Relaxed structures from a DFT study of an O vacancy near the interface of SiO2 on GaN(1-100)

They can include metastable forms and reference structures, such as a clean host or a free molecule. Learned potentials proposed many of the starting structures, and made any amorphous part.

A periodic cell (Ga80H4N80O69Si35, charge +1, net moment 1 μB), relaxed in r2SCAN:
268
Lattice="12.7344 0 0 0 10.3688 0 -0.7418 0.9081 25.2844" pbc="T T T"
N 10.926 4.865 0.283
Ga 10.922 2.804 0.537
N 10.876 9.983 0.544
Ga 1.427 2.833 0.645
N 4.587 4.878 0.637
N 1.487 10.067 0.597
N 7.721 4.673 0.66
N 1.421 4.79 0.65
Ga 1.43 8.093 0.675
Ga 7.714 8.074 0.68
Ga 10.926 8.07 0.72
Ga 4.603 2.917 0.8
Ga 4.557 8.102 0.815
N 4.631 10.057 0.804
Ga 7.737 2.752 0.928
N 7.708 10.036 0.872
Ga 12.546 0.309 1.479
N 12.514 2.26 1.524
Ga 9.341 5.427 1.534
Ga 12.52 5.472 1.465
N 12.527 7.429 1.543
Ga 2.982 5.508 1.618
N 9.348 7.378 1.573
Ga 3.006 0.324 1.699
Ga 9.357 0.284 1.689
N 9.431 2.233 1.677
N 2.987 2.271 1.663
Ga 6.172 5.469 1.668
N 6.168 7.411 1.682
N 2.942 7.451 1.696
Ga 6.156 0.308 1.83
N 6.128 2.248 1.816
N 12.512 4.827 3.321
N 12.534 10.011 3.34
Ga 12.52 2.863 3.398
N 2.983 4.835 3.439
N 9.36 4.818 3.384
Ga 12.533 8.049 3.431
Ga 2.975 2.882 3.501
Ga 9.386 2.863 3.504
N 6.165 4.831 3.488
Ga 6.165 8.034 3.532
Ga 9.352 8.02 3.464
Ga 2.959 8.058 3.527
N 2.98 10.013 3.495
N 9.367 9.976 3.48
Ga 6.159 2.882 3.606
N 6.159 9.982 3.594
Ga 1.362 5.453 4.345
Ga 10.955 5.452 4.338
Ga 1.361 0.277 4.368
Ga 7.783 0.258 4.444
Ga 10.973 0.26 4.37
N 1.36 2.232 4.361
N 4.547 2.226 4.447
N 7.792 2.216 4.426
N 10.973 2.215 4.387
Ga 4.558 5.465 4.414
Ga 7.779 5.45 4.391
N 1.356 7.407 4.4
N 4.555 7.41 4.431
N 7.776 7.396 4.407
N 10.958 7.403 4.369
Ga 4.553 0.273 4.464
Ga 1.371 2.849 6.214
Ga 10.95 2.847 6.229
N 1.373 4.805 6.189
N 4.569 4.806 6.241
N 7.771 4.8 6.224
N 10.945 4.804 6.184
Ga 10.962 8.026 6.233
N 1.376 9.988 6.203
N 10.959 9.98 6.205
Ga 7.777 2.845 6.265
Ga 4.562 2.854 6.275
Ga 1.377 8.032 6.254
Ga 4.558 8.031 6.28
Ga 7.767 8.025 6.261
N 4.557 9.98 6.273
N 7.77 9.976 6.261
N -0.208 2.201 7.147
N 2.958 2.202 7.143
Ga -0.209 5.436 7.145
Ga 2.961 5.439 7.147
N 6.174 2.202 7.16
N 9.367 2.201 7.173
Ga 6.174 5.433 7.158
Ga 9.365 5.429 7.151
N -0.194 7.388 7.198
N 2.96 7.392 7.203
N 6.161 7.384 7.172
N 9.374 7.381 7.152
Ga -0.199 10.615 7.154
Ga 2.956 10.616 7.165
Ga 6.162 10.614 7.165
Ga 9.372 10.615 7.154
Ga -0.215 2.834 8.977
Ga 2.969 2.832 8.971
Ga 6.173 2.833 8.995
Ga 9.348 2.829 9.017
N -0.212 4.791 8.989
N 2.968 4.79 8.981
N 6.177 4.785 8.998
N 9.359 4.78 8.995
Ga 6.152 8.009 9.017
Ga 9.376 8.013 8.987
N -0.197 9.963 8.988
N 2.964 9.965 8.994
N 6.154 9.96 8.988
N 9.361 9.968 8.986
Ga -0.172 8.015 9.055
Ga 2.967 8.019 9.066
N 1.376 2.17 9.864
N 4.573 2.174 9.876
N 10.941 2.192 9.936
Ga 1.38 5.447 9.909
Ga 4.571 5.426 9.897
Ga 7.773 5.394 9.938
Ga 10.936 5.406 9.943
N 7.775 7.347 9.871
N 10.96 7.359 9.95
Ga 1.386 10.574 9.939
Ga 4.558 10.581 9.915
Ga 7.748 10.61 9.88
Ga 10.953 10.602 9.906
N 7.748 2.197 9.955
N 4.559 7.377 9.998
N 1.408 7.392 10.086
Ga 1.385 2.855 11.639
Ga 4.558 2.823 11.677
N 1.371 4.819 11.723
N 4.578 4.78 11.712
Ga 7.782 8.005 11.658
N 4.537 9.934 11.739
N 10.956 9.94 11.727
N 7.734 9.952 11.685
Ga 7.717 2.81 11.814
Ga 10.942 2.833 11.766
N 7.787 4.753 11.803
N 10.914 4.782 11.804
Ga 10.963 7.993 11.765
N 1.392 9.923 11.772
Ga 4.585 7.998 11.865
Ga 1.423 8.001 12.012
N 2.952 2.207 12.54
N -0.165 2.136 12.62
N 9.343 2.127 12.643
N 6.264 7.299 12.641
Ga 9.335 10.563 12.599
N 6.096 2.104 12.739
Ga 6.161 5.333 12.699
Ga -0.205 5.364 12.736
Ga 2.989 5.395 12.668
N 9.339 7.39 12.671
Ga -0.199 10.531 12.696
Ga 6.142 10.513 12.669
Ga 2.97 10.593 12.732
Ga 9.345 5.407 12.793
N -0.236 7.316 12.909
N 3.115 7.343 13.153
H 9.375 2.418 13.621
Si 0.025 2.773 14.233
Si 2.89 2.845 14.178
O 6.076 4.335 14.245
O 2.888 4.432 14.175
O 6.107 9.518 14.209
O 9.21 9.75 14.207
H 2.9 10.262 14.212
O -0.188 4.356 14.259
Si 6.393 7.947 14.275
Si 9.244 8.153 14.268
O -0.246 9.611 14.294
Si 5.775 2.766 14.353
Si 12.164 8.059 14.505
O 9.395 4.895 14.575
O 1.485 2.298 14.797
O 4.271 2.341 14.85
Si 3.651 7.438 14.921
O 7.854 7.586 14.917
O 11.575 2 15.049
O 5.238 7.068 14.997
O 10.627 7.704 14.977
O 6.649 1.969 15.452
O 0.227 7.365 15.735
O 3.654 8.87 15.743
O 2.919 6.379 15.91
Si 9.32 4.615 16.137
Si 11.352 2.347 16.594
O 8.057 3.743 16.586
O 10.579 3.754 16.743
Si 7.207 2.428 16.879
O 9.256 5.901 17.159
O 0.057 2.586 17.267
Si 0.105 7.442 17.347
Si 3.825 9.132 17.342
O 8.026 1.137 17.422
O 10.64 1.119 17.381
Si 2.822 6.353 17.53
O 0.246 9.008 17.732
O 2.652 10.213 17.695
O 1.26 6.489 17.948
O 3.608 7.676 18.047
O 6.194 2.848 18.058
O 11.478 6.914 18.057
O 5.206 9.648 18.062
Si 9.337 1.079 18.326
O 3.421 5.043 18.27
Si 10.008 6.459 18.44
Si 1.317 9.888 18.556
Si 0.416 2.4 18.814
O 0.613 0.845 19.146
O 1.692 3.259 19.114
O 9.368 2.478 19.195
O 9.149 7.55 19.236
O 9.317 10.177 19.304
Si 3.068 3.97 19.438
Si 5.754 2.521 19.573
O 4.184 2.831 19.603
Si 5.634 9.816 19.64
O 11.926 3.008 19.721
O 10.178 5.201 19.694
O 1.798 8.979 19.769
O 6.047 0.982 19.933
Si 10.42 3.418 19.923
Si 8.644 8.888 20.023
O 7.018 8.974 19.998
O 4.342 9.468 20.585
O 6.537 3.411 20.701
O 2.878 4.634 20.894
O 3.239 7.168 20.911
Si 2.913 8.724 20.887
O 7.991 5.56 21.101
O 5.285 5.662 21.233
Si 9.525 5.214 21.362
O 9.934 3.649 21.45
Si 6.594 4.788 21.535
O 9.325 8.768 21.513
Si 3.701 5.815 21.59
O 11.999 8.739 22.017
O 2.064 9.074 22.212
O 10.294 5.985 22.553
Si 10.517 9.102 22.564
Si 0.607 9.205 22.889
O 6.759 4.691 23.139
O 10.499 10.621 23.069
O 3.343 5.807 23.17
O 0.309 10.787 23.156
O 2.636 0.931 23.804
O 8.208 11.087 23.782
O 8.225 6.679 23.867
O 5.431 11.132 23.854
Si 9.814 6.561 24.03
O 5.579 6.796 24.021
O 10.281 8.173 24.007
Si 9.739 1.145 24.191
Si 1.099 1.29 24.249
Si 6.87 5.887 24.23
O 10.073 2.708 24.271
O 0.755 2.849 24.327
O 0.546 8.362 24.258
Si 4 6.652 24.382
Si 6.859 1.222 24.523
Si 4.03 1.349 24.483
O 4.075 2.947 24.523
O 3.489 8.15 24.522
H 6.975 8.749 24.456
O 6.973 2.793 24.642
H 0.728 6.071 24.983

A periodic cell (Ga80H4N80O69Si35, charge +1, net moment 1 μB), relaxed in r2SCAN:
268
Lattice="12.7344 0 0 0 10.3688 0 -0.7418 0.9081 25.2844" pbc="T T T"
N 10.905 4.77 0.392
Ga 10.909 2.796 0.611
N 4.582 4.864 0.633
Ga 10.93 7.965 0.621
Ga 1.401 8.079 0.587
N 10.868 9.929 0.581
N 1.468 10.071 0.58
Ga 1.413 2.833 0.696
N 7.722 4.637 0.687
N 1.405 4.782 0.666
Ga 7.739 8.036 0.687
Ga 4.601 2.906 0.805
Ga 4.554 8.08 0.795
N 4.628 10.035 0.818
Ga 7.738 2.723 0.942
N 7.705 10.004 0.895
Ga 12.528 0.274 1.486
Ga 9.341 5.397 1.543
Ga 12.495 5.459 1.47
N 12.513 2.223 1.565
Ga 2.976 5.505 1.599
N 9.353 7.344 1.608
N 12.548 7.413 1.55
Ga 9.354 0.239 1.712
Ga 2.994 0.305 1.692
N 9.415 2.185 1.722
N 2.988 2.255 1.681
Ga 6.177 5.446 1.657
N 2.918 7.449 1.657
N 6.164 7.39 1.675
Ga 6.153 0.287 1.837
N 6.121 2.226 1.829
N 12.51 4.809 3.337
Ga 12.516 2.846 3.418
N 2.976 4.828 3.431
N 9.355 4.795 3.407
Ga 12.534 8.029 3.408
N 12.53 9.993 3.353
Ga 9.377 2.842 3.525
Ga 2.974 2.872 3.506
N 6.16 4.817 3.491
Ga 2.944 8.043 3.496
Ga 6.163 8.016 3.52
Ga 9.358 7.991 3.459
N 9.363 9.949 3.507
N 2.97 9.999 3.492
Ga 6.156 2.867 3.61
N 6.155 9.964 3.605
Ga 1.357 5.445 4.339
Ga 10.951 5.436 4.344
Ga 10.97 0.24 4.377
Ga 1.356 0.265 4.367
N 1.361 2.221 4.375
N 7.783 2.2 4.445
N 10.969 2.197 4.407
Ga 7.776 5.437 4.391
Ga 4.553 5.456 4.402
N 1.355 7.397 4.398
N 4.542 7.401 4.414
N 7.771 7.381 4.41
N 10.965 7.386 4.374
Ga 7.778 0.241 4.45
Ga 4.545 0.261 4.458
N 4.543 2.215 4.455
Ga 1.367 2.842 6.221
Ga 10.948 2.837 6.24
N 1.367 4.799 6.186
N 4.563 4.801 6.235
N 7.769 4.792 6.227
N 10.943 4.794 6.192
Ga 1.372 8.025 6.244
Ga 10.962 8.016 6.228
N 1.37 9.981 6.205
N 10.957 9.97 6.214
Ga 4.557 2.848 6.277
Ga 7.773 2.837 6.274
Ga 4.549 8.024 6.264
Ga 7.765 8.017 6.255
N 4.549 9.974 6.27
N 7.767 9.968 6.269
N 2.954 2.198 7.148
Ga 2.954 5.435 7.138
Ga 6.17 5.43 7.148
Ga 12.522 5.43 7.147
N 9.373 7.377 7.15
N -0.209 2.195 7.158
N 6.168 2.198 7.162
N 9.365 2.196 7.184
Ga 9.364 5.425 7.153
N -0.196 7.382 7.198
N 2.954 7.387 7.194
N 6.153 7.381 7.159
Ga -0.202 10.608 7.159
Ga 2.95 10.612 7.163
Ga 6.156 10.609 7.161
Ga 9.371 10.608 7.158
Ga -0.218 2.831 8.988
Ga 2.963 2.831 8.975
Ga 6.171 2.835 8.994
Ga 9.352 2.83 9.027
N -0.218 4.788 8.989
N 2.956 4.789 8.97
N 6.176 4.788 8.985
N 9.361 4.78 8.994
Ga 6.147 8.011 9.001
Ga 9.377 8.013 8.985
N -0.201 9.961 8.99
N 2.957 9.964 8.99
N 6.15 9.961 8.982
N 9.361 9.969 8.989
Ga -0.177 8.012 9.056
Ga 2.957 8.019 9.055
N 1.373 2.168 9.872
N 4.571 2.175 9.87
Ga 1.372 5.444 9.91
Ga 4.564 5.43 9.871
Ga 7.773 5.4 9.93
N 7.769 7.352 9.854
Ga 1.381 10.572 9.942
Ga 4.553 10.584 9.908
Ga 7.743 10.617 9.874
Ga 10.952 10.603 9.916
N 7.747 2.204 9.953
N 10.942 2.195 9.953
Ga 10.935 5.405 9.954
N 4.553 7.38 9.973
N 10.956 7.36 9.951
N 1.402 7.389 10.079
Ga 7.775 8.024 11.639
Ga 4.562 2.827 11.673
Ga 1.382 2.85 11.652
N 1.359 4.813 11.721
N 4.57 4.784 11.673
N 4.533 9.944 11.729
N 10.954 9.945 11.735
N 7.726 9.968 11.674
Ga 7.722 2.822 11.814
Ga 10.951 2.837 11.793
N 7.791 4.765 11.791
N 10.911 4.785 11.812
Ga 4.577 8.009 11.838
Ga 10.959 7.996 11.773
N 1.387 9.919 11.768
Ga 1.411 7.997 12.013
N 2.959 2.208 12.536
Ga 2.988 5.387 12.639
Ga 6.151 5.363 12.649
N 6.252 7.32 12.606
Ga 9.327 10.573 12.596
N -0.156 2.133 12.651
N 6.107 2.119 12.737
N 9.344 2.137 12.652
N 9.321 7.415 12.652
Ga -0.197 10.528 12.713
Ga 6.137 10.525 12.669
Ga 2.965 10.595 12.727
Ga -0.21 5.357 12.758
Ga 9.339 5.434 12.803
N -0.244 7.309 12.913
N 3.1 7.338 13.098
H 9.361 2.414 13.636
Si 2.921 2.848 14.177
O 2.921 4.434 14.151
O 6.014 4.394 14.183
O 6.087 9.518 14.197
O 9.158 9.77 14.2
H 2.884 10.269 14.206
Si 0.059 2.762 14.275
Si 5.786 2.822 14.339
O -0.185 4.341 14.275
Si 6.368 7.944 14.255
Si 9.212 8.173 14.258
O -0.225 9.594 14.294
Si 12.143 8.051 14.52
O 9.424 5.029 14.591
O 1.531 2.313 14.827
O 4.302 2.336 14.838
O 5.212 7.039 14.941
Si 3.628 7.42 14.864
O 7.826 7.587 14.897
O 10.595 7.741 14.951
O 11.694 1.939 15.13
O 6.717 2.181 15.475
O 3.666 8.857 15.658
O 2.846 6.392 15.837
O 0.137 7.32 15.762
Si 9.301 4.741 16.161
Si 11.309 2.324 16.638
O 10.262 3.515 16.608
O 7.82 4.253 16.571
Si 7.194 2.816 16.878
O 9.633 5.891 17.253
Si 3.909 9.091 17.253
O 10.72 1.034 17.418
O 8.188 1.668 17.379
O -0.113 2.804 17.44
Si 0.092 7.53 17.377
Si 2.784 6.353 17.465
O 0.385 9.114 17.555
O 2.814 10.226 17.637
O 1.248 6.544 17.936
O 5.307 9.577 17.941
O 3.653 7.639 17.954
O 6.136 3.067 18.059
Si 9.32 0.957 18.201
O 3.363 5.009 18.155
O 11.506 7.243 18.262
Si 1.455 9.909 18.445
O 8.947 9.81 18.495
Si 10.15 6.465 18.66
Si 0.414 2.426 18.908
O 0.836 0.892 19.028
O 1.568 3.436 19.259
O 8.987 7.401 19.297
Si 3.048 4.001 19.391
Si 5.671 2.567 19.518
O 4.072 2.76 19.479
Si 5.626 9.853 19.528
O 9.447 1.748 19.633
O 1.831 8.927 19.648
O 6.064 1.022 19.735
Si 8.52 8.864 19.721
O 10.449 5.44 19.919
O 11.981 2.625 20.024
O 6.932 8.975 20
O 4.304 9.602 20.449
Si 10.577 2.25 20.638
O 6.359 3.386 20.748
O 3.093 4.723 20.822
Si 2.932 8.797 20.806
O 3.355 7.277 20.97
O 9.429 9.326 21.037
O 8.158 5.268 21.15
O 5.477 5.808 21.208
Si 9.749 5.033 21.339
Si 6.668 4.759 21.547
Si 3.885 5.9 21.547
O 10.029 3.425 21.561
O 12.074 9.117 21.703
Si 10.704 9.949 21.761
O 2.075 9.252 22.094
O 10.35 5.774 22.681
Si 0.62 9.392 22.765
O 3.489 5.791 23.123
O 10.531 10.719 23.126
O 0.321 10.968 23.082
O 6.678 4.679 23.169
O 2.631 0.933 23.837
O 8.213 11.063 23.808
O 8.264 6.607 23.896
O 5.43 11.099 23.875
Si 9.869 6.506 24.075
O 5.631 6.844 24.114
O 0.525 8.513 24.104
Si 6.893 5.868 24.242
Si 9.714 1.144 24.277
Si 1.107 1.352 24.261
O 10.387 8.009 24.275
O 10.049 2.702 24.36
O 0.788 2.911 24.361
Si 4.041 6.643 24.371
Si 6.858 1.189 24.543
Si 4.037 1.333 24.499
O 4.09 2.928 24.542
O 3.467 8.123 24.506
H 7.054 8.748 24.462
O 6.977 2.76 24.662
H 0.701 6.013 24.979

A periodic cell (Ga80H4N80O69Si35), relaxed in r2SCAN:
268
Lattice="12.7344 0 0 0 10.3688 0 -0.7418 0.9081 25.2844" pbc="T T T"
N 10.92 4.813 0.307
Ga 10.93 2.775 0.536
Ga 1.428 2.806 0.637
N 1.419 4.765 0.645
N 4.579 4.87 0.614
Ga 10.931 8.022 0.64
N 10.869 9.95 0.58
N 1.486 10.042 0.598
N 7.712 4.641 0.655
Ga 1.43 8.069 0.66
Ga 7.728 8.062 0.659
Ga 4.605 2.91 0.788
Ga 4.563 8.093 0.815
N 4.635 10.044 0.809
Ga 7.742 2.733 0.927
N 7.715 10.029 0.869
Ga 12.513 5.446 1.445
Ga 12.539 0.281 1.469
N 12.523 2.235 1.536
Ga 9.336 5.401 1.499
N 12.523 7.401 1.533
Ga 2.983 5.494 1.598
Ga 6.176 5.454 1.637
N 9.359 7.352 1.56
Ga 3.005 0.31 1.687
Ga 9.366 0.261 1.685
N 9.435 2.212 1.684
N 2.992 2.259 1.665
N 2.944 7.436 1.698
N 6.179 7.399 1.676
Ga 6.163 0.297 1.82
N 6.127 2.236 1.817
N 12.518 4.814 3.318
N 12.542 9.997 3.344
Ga 12.529 2.849 3.394
N 2.986 4.827 3.432
N 9.366 4.81 3.373
Ga 9.365 8.004 3.438
Ga 12.533 8.034 3.408
Ga 2.98 2.873 3.494
Ga 9.394 2.854 3.497
N 6.168 4.826 3.477
Ga 2.962 8.049 3.519
Ga 6.175 8.025 3.519
N 2.985 10.005 3.493
N 9.371 9.961 3.486
Ga 6.165 2.876 3.598
N 6.167 9.974 3.592
Ga 1.365 5.447 4.335
Ga 10.96 5.443 4.328
Ga 10.98 0.249 4.364
Ga 1.367 0.269 4.364
Ga 7.791 0.252 4.438
N 1.368 2.226 4.368
N 4.553 2.223 4.449
N 7.799 2.213 4.428
N 10.98 2.207 4.392
Ga 7.787 5.444 4.374
Ga 4.564 5.46 4.4
N 1.356 7.401 4.396
N 4.562 7.407 4.425
N 7.787 7.39 4.399
N 10.964 7.394 4.365
Ga 4.559 0.269 4.455
Ga 1.38 2.849 6.218
Ga 10.964 2.845 6.231
N 1.379 4.806 6.185
N 4.576 4.809 6.234
N 7.785 4.802 6.214
N 10.958 4.803 6.18
Ga 1.383 8.031 6.248
Ga 10.972 8.025 6.225
N 1.385 9.988 6.203
N 10.972 9.98 6.205
Ga 7.791 2.846 6.264
Ga 4.57 2.855 6.274
Ga 4.566 8.032 6.272
Ga 7.78 8.025 6.25
N 4.565 9.983 6.269
N 7.782 9.978 6.26
Ga 2.967 5.442 7.143
Ga 6.185 5.438 7.145
Ga 9.379 5.432 7.148
N 9.386 7.385 7.148
N -0.196 2.204 7.16
N 2.967 2.208 7.151
N 6.185 2.208 7.157
N 9.382 2.206 7.179
Ga -0.2 5.436 7.151
N -0.186 7.39 7.198
N 2.967 7.396 7.197
N 6.171 7.39 7.161
Ga -0.188 10.616 7.158
Ga 2.965 10.62 7.165
Ga 6.173 10.619 7.16
Ga 9.386 10.618 7.153
Ga -0.198 2.84 8.998
Ga 2.98 2.841 8.984
Ga 6.189 2.844 8.994
Ga 9.374 2.839 9.028
N -0.2 4.797 8.997
N 2.973 4.799 8.977
N 6.19 4.798 8.98
N 9.38 4.79 8.99
Ga 6.163 8.021 9.008
Ga 9.393 8.021 8.986
N -0.181 9.97 8.99
N 2.975 9.975 8.992
N 6.167 9.972 8.98
N 9.38 9.978 8.984
Ga -0.16 8.019 9.062
Ga 2.974 8.027 9.064
N 1.392 2.18 9.889
N 4.591 2.188 9.876
N 7.768 2.211 9.948
Ga 4.583 5.441 9.882
Ga 7.788 5.409 9.926
Ga 1.389 5.452 9.929
N 7.786 7.363 9.856
Ga 4.572 10.595 9.914
Ga 7.763 10.625 9.875
Ga 10.971 10.613 9.918
N 10.962 2.205 9.965
Ga 10.95 5.411 9.968
N 4.57 7.393 9.985
N 10.972 7.367 9.952
Ga 1.401 10.582 9.95
N 1.421 7.399 10.087
Ga 7.794 8.031 11.647
Ga 4.59 2.842 11.685
Ga 1.407 2.858 11.682
N 1.384 4.823 11.743
N 4.591 4.801 11.685
N 4.554 9.957 11.732
N 7.749 9.976 11.673
N 10.977 9.953 11.73
Ga 7.749 2.832 11.813
Ga 10.98 2.842 11.82
N 7.802 4.773 11.773
N 10.924 4.791 11.829
Ga 10.979 8.001 11.778
N 1.412 9.933 11.774
Ga 4.595 8.021 11.863
Ga 1.434 8.01 12.034
N 2.993 2.224 12.556
N 6.274 7.329 12.62
Ga 9.351 10.579 12.6
N -0.128 2.141 12.687
N 6.139 2.131 12.733
N 9.366 2.145 12.663
Ga 3.015 5.415 12.665
Ga 6.178 5.37 12.665
N 9.339 7.42 12.652
Ga -0.178 10.543 12.716
Ga 6.162 10.541 12.668
Ga 2.991 10.61 12.742
Ga -0.193 5.352 12.784
Ga 9.335 5.438 12.81
N -0.223 7.308 12.907
N 3.121 7.364 13.136
H 9.367 2.416 13.651
Si 2.979 2.873 14.2
O 6.07 4.391 14.194
O 2.979 4.46 14.174
O 6.099 9.537 14.193
O 9.204 9.77 14.196
H 2.919 10.263 14.217
Si 0.097 2.75 14.336
O -0.193 4.327 14.298
Si 6.391 7.966 14.268
Si 9.242 8.173 14.265
O -0.206 9.595 14.277
Si 5.854 2.817 14.356
Si 12.173 8.055 14.513
O 9.205 5.065 14.586
O 4.362 2.35 14.848
O 1.595 2.348 14.853
Si 3.656 7.458 14.935
O 7.848 7.623 14.91
O 10.628 7.722 14.941
O 5.237 7.067 14.961
O 11.831 1.853 15.213
O 6.806 2.133 15.448
O 0.208 7.351 15.736
O 3.709 8.893 15.736
O 2.894 6.419 15.909
Si 9.19 4.66 16.144
O 10.091 3.334 16.288
Si 11.202 2.252 16.647
O 7.765 4.149 16.72
Si 7.189 2.66 16.94
O 9.648 5.794 17.202
Si 3.9 9.156 17.344
O 10.594 0.933 17.352
Si 0.114 7.579 17.353
O 8.065 1.443 17.508
Si 2.781 6.396 17.543
O 0.456 9.147 17.535
O -0.431 2.948 17.582
O 2.824 10.317 17.694
O 6.006 2.876 18.008
O 1.226 6.568 17.958
O 3.589 7.715 18.036
O 11.459 7.322 18.11
O 5.3 9.587 18.069
O 3.395 5.085 18.259
Si 9.353 1.097 18.397
Si 10.102 6.561 18.543
Si 1.419 10.045 18.459
O 0.707 1.015 18.92
Si 0.241 2.559 19.004
O 8.942 7.581 19.045
O 1.523 3.498 19.093
O 9.151 10.115 19.225
O 9.636 2.324 19.383
Si 2.988 3.988 19.403
Si 5.6 2.531 19.526
O 4.002 2.74 19.497
O 1.77 9.14 19.736
Si 5.626 9.819 19.67
O 5.966 1.011 19.917
O 10.398 5.647 19.862
Si 8.572 8.837 19.985
O 6.951 8.974 20.137
O 12.031 2.802 20.264
O 6.33 3.475 20.645
O 4.305 9.473 20.577
Si 10.539 2.257 20.819
O 3.162 7.165 20.795
Si 2.868 8.737 20.823
O 3.018 4.615 20.89
O 8.062 5.478 21.056
Si 9.663 5.144 21.216
O 5.366 5.843 21.206
O 9.897 3.614 21.543
Si 6.623 4.841 21.456
Si 3.767 5.879 21.508
O 9.344 8.698 21.462
O 12.006 8.664 22.018
O 2.05 9.007 22.193
Si 10.511 9.002 22.535
O 10.304 5.903 22.571
Si 0.601 9.153 22.871
O 6.688 4.701 23.089
O 3.396 5.875 23.1
O 0.32 10.741 23.15
O 10.539 10.436 23.241
O 2.644 0.896 23.809
O 8.224 11.084 23.782
O 8.227 6.636 23.909
O 5.441 11.12 23.862
Si 9.819 6.461 23.99
O 10.291 8.072 24.026
O 5.602 6.831 24.083
Si 9.764 1.097 24.193
Si 1.1 1.253 24.231
Si 6.859 5.854 24.198
O 10.133 2.65 24.303
O 0.768 2.814 24.334
O 0.559 8.325 24.261
Si 4.013 6.668 24.35
H 7.012 8.759 24.436
Si 6.875 1.221 24.51
Si 4.035 1.33 24.476
O 4.07 2.927 24.526
O 3.486 8.159 24.528
O 6.98 2.793 24.636
H 0.723 6.045 24.975
